Relaxed structures: R-3c LaAlO3(01-12) on I-4 Cu2ZnSnS4(100)

2 cells of LaAlO3(01-12) on 1 of Cu2ZnSnS4(100), with [2-1-10] along [010]; the film is strained by +0.9% and +0.8% in the plane and −0.4% along its normal. The learned potential PET-MAD placed the film on the substrate, for up to three pairs of terminations. DFT then relaxed up to 6 Å on each side of the interface, with the rest of the substrate held and the rest of the film rigid, and the same atoms of each slab alone.

The interface (20 Al, 18 Cu, 20 La, 60 O, 36 S, 9 Sn and 9 Zn atoms), relaxed in r2SCAN+rVV10:
172
Lattice="5.3958 0 0 0 10.7689 0 0 0 57.6" pbc="T T F"
S 1.843 4.797 6.75
S 3.369 6.274 6.854
Sn 2.123 8.341 7.964
Zn 5.387 5.524 8.139
Cu 2.264 3.329 8.339
Cu 0.347 10.395 8.729
S 1.499 1.409 9.272
S 4.068 4.079 9.425
S 4.008 9.297 9.437
S 1.252 6.74 9.648
Cu 2.706 5.37 10.743
Zn 2.773 10.751 10.736
Sn 0.036 2.68 10.827
Cu 5.345 8.118 10.89
S 4.066 6.667 12.094
S 1.294 9.521 12.105
S 4.011 1.289 12.22
S 1.458 4.083 12.203
Cu 0 0 13.5
Cu 2.698 2.692 13.5
Zn 0 5.385 13.5
Sn 2.698 8.077 13.5
S 1.393 1.3 14.77
S 3.968 4.085 14.805
S 1.305 6.684 14.927
S 4.125 9.469 14.893
Zn 2.698 0 16.198
Sn 0 2.692 16.198
Cu 2.698 5.385 16.198
Cu 0 8.077 16.198
S 4.091 6.684 17.468
S 1.27 9.469 17.503
S 4.003 1.3 17.625
S 1.428 4.085 17.591
Cu 0 0 18.896
Cu 2.698 2.692 18.896
Zn 0 5.385 18.896
Sn 2.698 8.077 18.896
S 1.393 1.3 20.166
S 3.968 4.085 20.201
S 1.305 6.684 20.323
S 4.125 9.469 20.289
Zn 2.698 0 21.594
Sn 0 2.692 21.594
Cu 2.698 5.385 21.594
Cu 0 8.077 21.594
S 4.091 6.684 22.864
S 1.27 9.469 22.899
S 4.003 1.3 23.021
S 1.428 4.085 22.986
Cu 0 0 24.291
Cu 2.698 2.692 24.291
Zn 0 5.385 24.291
Sn 2.698 8.077 24.291
S 1.397 1.302 25.543
S 4.019 4.012 25.598
S 1.272 6.715 25.704
S 4.093 9.496 25.692
Cu 2.679 5.348 26.846
Sn 0.025 2.616 27.048
Cu 0.028 8.142 27.027
Zn 2.553 10.689 27.006
S 4.021 6.675 28.094
S 1.472 4.143 28.344
S 1.187 9.528 28.398
S 3.904 1.246 28.506
Cu 3.096 3.153 29.426
Zn 0.057 5.657 29.496
Sn 3.093 8.387 29.622
Cu 4.376 10.736 30.208
S 4.614 3.789 30.85
S 1.221 7.125 30.925
O 4.67 10.219 31.98
O 4.223 4.881 32.057
La 1.527 10.018 32.206
La 1.731 4.676 32.3
O 2.911 8.733 33.735
O 2.857 0.621 33.777
Al 4.301 10.114 33.789
O 2.962 3.319 33.851
O 0.391 3.375 33.923
Al 4.359 4.683 33.942
O 2.926 5.995 33.938
O 0.366 6.011 34.031
Al 1.659 7.382 34.04
O 0.352 8.754 33.985
O 0.33 0.681 34.076
Al 1.662 1.99 34.104
La 4.358 1.978 35.734
La 4.354 7.417 35.684
O 4.164 10.059 35.736
O 4.248 4.641 35.791
O 1.799 7.444 35.839
La 1.641 10.064 35.815
O 1.803 2.043 35.869
La 1.67 4.699 35.871
O 0.345 0.6 37.544
O 0.237 3.289 37.604
O 0.359 5.993 37.556
O 0.227 8.684 37.573
Al 1.646 2.003 37.707
Al 4.357 4.7 37.683
Al 1.646 7.4 37.694
Al 4.339 10.082 37.669
O 3.059 0.723 37.774
O 2.939 3.412 37.808
O 3.059 6.107 37.774
O 2.939 8.797 37.808
O 1.489 1.985 39.56
La 4.349 2.01 39.558
La 1.646 4.705 39.562
O 4.506 4.733 39.56
O 1.489 7.369 39.56
La 4.349 7.395 39.558
La 1.646 10.09 39.562
O 4.506 10.118 39.56
O 2.936 0.609 41.346
O 3.056 3.304 41.311
O 2.936 5.994 41.346
O 3.056 8.689 41.311
Al 1.649 2.018 41.441
Al 4.346 4.709 41.441
Al 1.649 7.402 41.441
Al 4.346 10.094 41.441
O 0.361 3.425 41.536
O 0.361 8.81 41.536
O 0.241 0.73 41.57
O 0.241 6.115 41.57
La 4.343 2.023 43.325
O 1.808 2.051 43.322
La 1.651 4.713 43.32
O 4.187 4.687 43.322
O 1.808 7.436 43.322
La 4.343 7.408 43.325
La 1.651 10.097 43.32
O 4.187 10.072 43.322
O 0.358 0.623 45.073
O 0.238 3.312 45.108
O 0.358 6.007 45.073
O 0.238 8.696 45.108
Al 1.649 2.027 45.203
Al 4.346 4.72 45.203
Al 1.649 7.412 45.203
Al 4.346 10.104 45.203
O 3.059 0.743 45.298
O 2.939 3.433 45.332
O 3.059 6.128 45.298
O 2.939 8.817 45.332
O 1.457 2.006 47.014
La 1.642 4.727 47.041
O 1.457 7.391 47.014
La 1.642 10.111 47.041
O 4.516 4.741 47.144
O 4.516 10.125 47.144
La 4.324 2.035 47.174
La 4.324 7.42 47.174
Al 1.614 2.029 48.773
O 2.938 3.358 48.845
Al 1.614 7.413 48.773
O 2.938 8.742 48.845
O 2.925 0.684 48.857
O 2.925 6.068 48.857
O 0.405 0.686 49.121
O 0.423 3.405 49.09
Al 4.452 4.731 49.094
O 0.405 6.07 49.121
O 0.423 8.79 49.09
Al 4.452 10.115 49.094
La 1.922 4.719 50.603
La 1.922 10.104 50.603
O 4.024 4.709 50.873
O 4.024 10.093 50.873

The strained slab of R-3c LaAlO3(01-12) alone (20 Al, 20 La and 60 O atoms), relaxed in r2SCAN+rVV10:
100
Lattice="5.3958 0 0 0 10.7689 0 0 0 32" pbc="T T F"
O 4.699 4.695 6.558
O 4.699 10.08 6.558
La 1.435 4.689 6.837
La 1.435 10.074 6.837
O 2.87 0.628 8.326
O 2.88 3.344 8.299
Al 4.266 4.681 8.331
O 2.87 6.013 8.326
O 2.879 8.729 8.299
Al 4.266 10.065 8.331
O 0.351 0.667 8.603
O 0.357 3.334 8.59
O 0.351 6.051 8.603
O 0.357 8.718 8.59
Al 1.672 1.996 8.662
Al 1.672 7.381 8.662
La 4.363 1.986 10.259
O 4.162 4.675 10.285
La 4.363 7.371 10.259
O 4.162 10.059 10.285
O 1.846 2.019 10.422
La 1.649 4.68 10.392
O 1.846 7.403 10.422
La 1.649 10.064 10.392
O 0.347 0.6 12.096
O 0.234 3.291 12.118
O 0.347 5.984 12.096
O 0.234 8.675 12.118
Al 4.339 4.693 12.218
Al 4.339 10.077 12.217
O 3.06 0.714 12.33
Al 1.654 1.998 12.257
O 3.06 6.098 12.33
Al 1.654 7.383 12.257
O 2.94 3.403 12.364
O 2.94 8.787 12.364
O 1.49 1.975 14.116
La 4.35 2.001 14.114
La 1.647 4.696 14.118
O 4.507 4.724 14.115
O 1.49 7.36 14.116
La 4.35 7.386 14.114
La 1.647 10.081 14.118
O 4.507 10.108 14.115
O 2.937 0.6 15.901
O 3.057 3.295 15.867
O 2.937 5.984 15.901
O 3.057 8.68 15.867
Al 1.649 2.008 15.997
Al 4.347 4.7 15.997
Al 1.649 7.393 15.997
Al 4.347 10.084 15.997
O 0.242 0.721 16.126
O 0.362 3.416 16.092
O 0.242 6.105 16.126
O 0.362 8.8 16.092
O 1.809 2.042 17.878
La 4.344 2.014 17.88
La 1.652 4.704 17.876
O 4.188 4.678 17.878
O 1.809 7.427 17.878
La 4.344 7.399 17.88
La 1.652 10.088 17.876
O 4.188 10.062 17.878
O 0.359 0.613 19.629
O 0.359 5.997 19.629
O 0.239 3.302 19.663
O 0.239 8.687 19.663
Al 1.649 2.018 19.759
Al 4.347 4.71 19.759
Al 1.649 7.402 19.759
Al 4.347 10.095 19.759
O 3.06 0.734 19.854
O 2.94 3.424 19.888
O 3.06 6.118 19.854
O 2.94 8.808 19.888
O 1.457 1.997 21.57
La 1.643 4.717 21.597
O 1.457 7.381 21.57
La 1.643 10.102 21.597
La 4.325 2.026 21.73
O 4.517 4.731 21.699
La 4.325 7.41 21.73
O 4.517 10.116 21.699
Al 1.615 2.019 23.329
Al 1.615 7.404 23.329
O 2.925 0.674 23.412
O 2.939 3.348 23.4
O 2.925 6.059 23.412
O 2.939 8.733 23.4
O 0.424 3.396 23.645
O 0.424 8.78 23.645
O 0.406 0.676 23.677
Al 4.453 4.721 23.65
O 0.406 6.061 23.677
Al 4.453 10.106 23.65
La 1.923 4.71 25.158
La 1.923 10.094 25.158
O 4.025 4.699 25.429
O 4.025 10.084 25.429

The interface (20 Al, 18 Cu, 20 La, 60 O, 36 S, 9 Sn and 9 Zn atoms), relaxed in r2SCAN+rVV10:
172
Lattice="5.3958 0 0 0 10.7689 0 0 0 60.48" pbc="T T F"
S 1.429 9.623 7.598
S 3.938 6.584 7.662
Sn 2.661 8.156 8.911
Cu 0.255 10.191 9.304
Zn 5.148 5.97 9.362
Cu 2.686 2.675 10.129
S 1.24 1.166 10.455
S 4.138 4.163 10.508
S 1.423 6.748 10.605
S 4.058 9.38 10.586
Cu 2.729 5.372 11.882
Cu 0.019 8.05 11.866
Zn 2.709 10.719 11.88
Sn 0.029 2.676 11.971
S 4.102 6.687 13.182
S 1.262 9.462 13.22
S 3.975 1.28 13.345
S 1.463 4.11 13.316
Cu 0 0 14.608
Cu 2.698 2.692 14.608
Zn 0 5.385 14.608
Sn 2.698 8.077 14.608
S 1.393 1.3 15.879
S 3.968 4.085 15.914
S 1.305 6.684 16.036
S 4.125 9.469 16.001
Zn 2.698 0 17.306
Sn 0 2.692 17.306
Cu 2.698 5.385 17.306
Cu 0 8.077 17.306
S 4.091 6.684 18.577
S 1.27 9.469 18.611
S 4.003 1.3 18.734
S 1.428 4.085 18.699
Cu 0 0 20.004
Cu 2.698 2.692 20.004
Zn 0 5.385 20.004
Sn 2.698 8.077 20.004
S 1.393 1.3 21.275
S 3.968 4.085 21.309
S 1.305 6.684 21.432
S 4.125 9.469 21.397
Zn 2.698 0 22.702
Sn 0 2.692 22.702
Cu 2.698 5.385 22.702
Cu 0 8.077 22.702
S 4.091 6.684 23.973
S 1.27 9.469 24.007
S 4.003 1.3 24.13
S 1.428 4.085 24.095
Cu 0 0 25.4
Cu 2.698 2.692 25.4
Zn 0 5.385 25.4
Sn 2.698 8.077 25.4
S 1.4 1.324 26.662
S 3.948 4.084 26.699
S 1.332 6.64 26.825
S 4.133 9.456 26.792
Sn 5.373 2.696 28.095
Cu 5.381 7.984 28.087
Zn 2.656 10.742 28.089
Cu 2.628 5.26 28.157
S 1.284 9.392 29.324
S 4.043 6.616 29.355
S 4.137 1.165 29.578
S 1.235 4.185 29.641
Cu 2.746 2.733 29.892
Zn 0.335 6.158 30.734
Sn 3.127 8.468 30.817
Cu 5.217 10.221 30.753
S 1.608 7.093 32.266
S 4.421 9.862 32.766
O 5.12 4.822 34.138
O 5.075 10.568 34.189
La 1.869 4.891 34.328
La 2.026 10.234 34.43
O 3.308 3.516 35.906
Al 4.703 4.84 35.898
O 3.317 6.193 35.933
O 3.363 8.923 35.852
O 3.293 0.795 35.959
Al 4.751 10.282 36.031
O 0.804 8.926 36.082
O 0.777 0.833 36.209
O 0.773 3.506 36.208
O 0.787 6.238 36.182
Al 2.113 7.556 36.21
Al 2.085 2.19 36.26
La 4.803 7.515 37.829
La 4.787 2.216 37.865
La 2.081 4.865 37.943
O 4.6 4.86 37.881
O 4.616 10.216 37.892
O 2.27 2.199 38.02
O 2.269 7.628 37.984
La 2.084 10.254 38.007
O 0.782 0.781 39.688
O 0.664 3.476 39.714
O 0.783 6.174 39.668
O 0.672 8.859 39.715
Al 2.084 2.189 39.846
Al 4.773 4.881 39.805
Al 2.087 7.57 39.836
Al 4.777 10.257 39.813
O 3.494 0.9 39.916
O 3.373 3.59 39.95
O 3.494 6.285 39.916
O 3.373 8.974 39.95
O 1.923 2.162 41.701
La 4.783 2.188 41.7
La 2.08 4.883 41.704
O 4.94 4.911 41.701
O 1.923 7.546 41.701
La 4.783 7.572 41.7
La 2.08 10.267 41.704
O 4.94 10.295 41.701
O 3.37 0.786 43.487
O 3.49 3.482 43.452
O 3.37 6.171 43.487
O 3.49 8.866 43.452
Al 2.083 2.195 43.582
Al 4.78 4.886 43.582
Al 2.083 7.579 43.582
Al 4.78 10.271 43.582
O 0.675 0.907 43.712
O 0.796 3.603 43.678
O 0.675 6.292 43.712
O 0.796 8.987 43.678
O 2.242 2.229 45.463
La 4.778 2.201 45.466
La 2.085 4.89 45.462
O 4.621 4.864 45.464
O 2.242 7.613 45.463
La 4.778 7.585 45.466
O 4.621 10.249 45.464
La 2.085 10.274 45.462
O 0.792 0.8 47.215
O 0.672 3.489 47.249
O 0.792 6.184 47.215
O 0.672 8.873 47.249
Al 2.083 2.205 47.344
Al 4.781 4.897 47.344
Al 2.083 7.589 47.344
Al 4.781 10.282 47.344
O 3.494 0.921 47.44
O 3.494 6.305 47.44
O 3.373 3.61 47.474
O 3.373 8.995 47.474
O 1.891 2.183 49.156
La 2.076 4.904 49.183
O 1.891 7.568 49.156
La 2.076 10.288 49.183
La 4.758 2.212 49.316
O 4.95 4.918 49.285
La 4.758 7.597 49.316
O 4.95 10.302 49.285
Al 2.048 2.206 50.915
Al 2.048 7.59 50.915
O 3.359 0.861 50.998
O 3.372 3.535 50.986
O 3.359 6.245 50.998
O 3.372 8.919 50.986
O 0.857 3.582 51.231
Al 4.887 4.908 51.236
O 0.857 8.967 51.231
Al 4.887 10.293 51.236
O 0.839 0.863 51.263
O 0.839 6.247 51.263
La 2.356 4.896 52.744
La 2.356 10.281 52.744
O 4.458 4.886 53.015
O 4.458 10.27 53.015
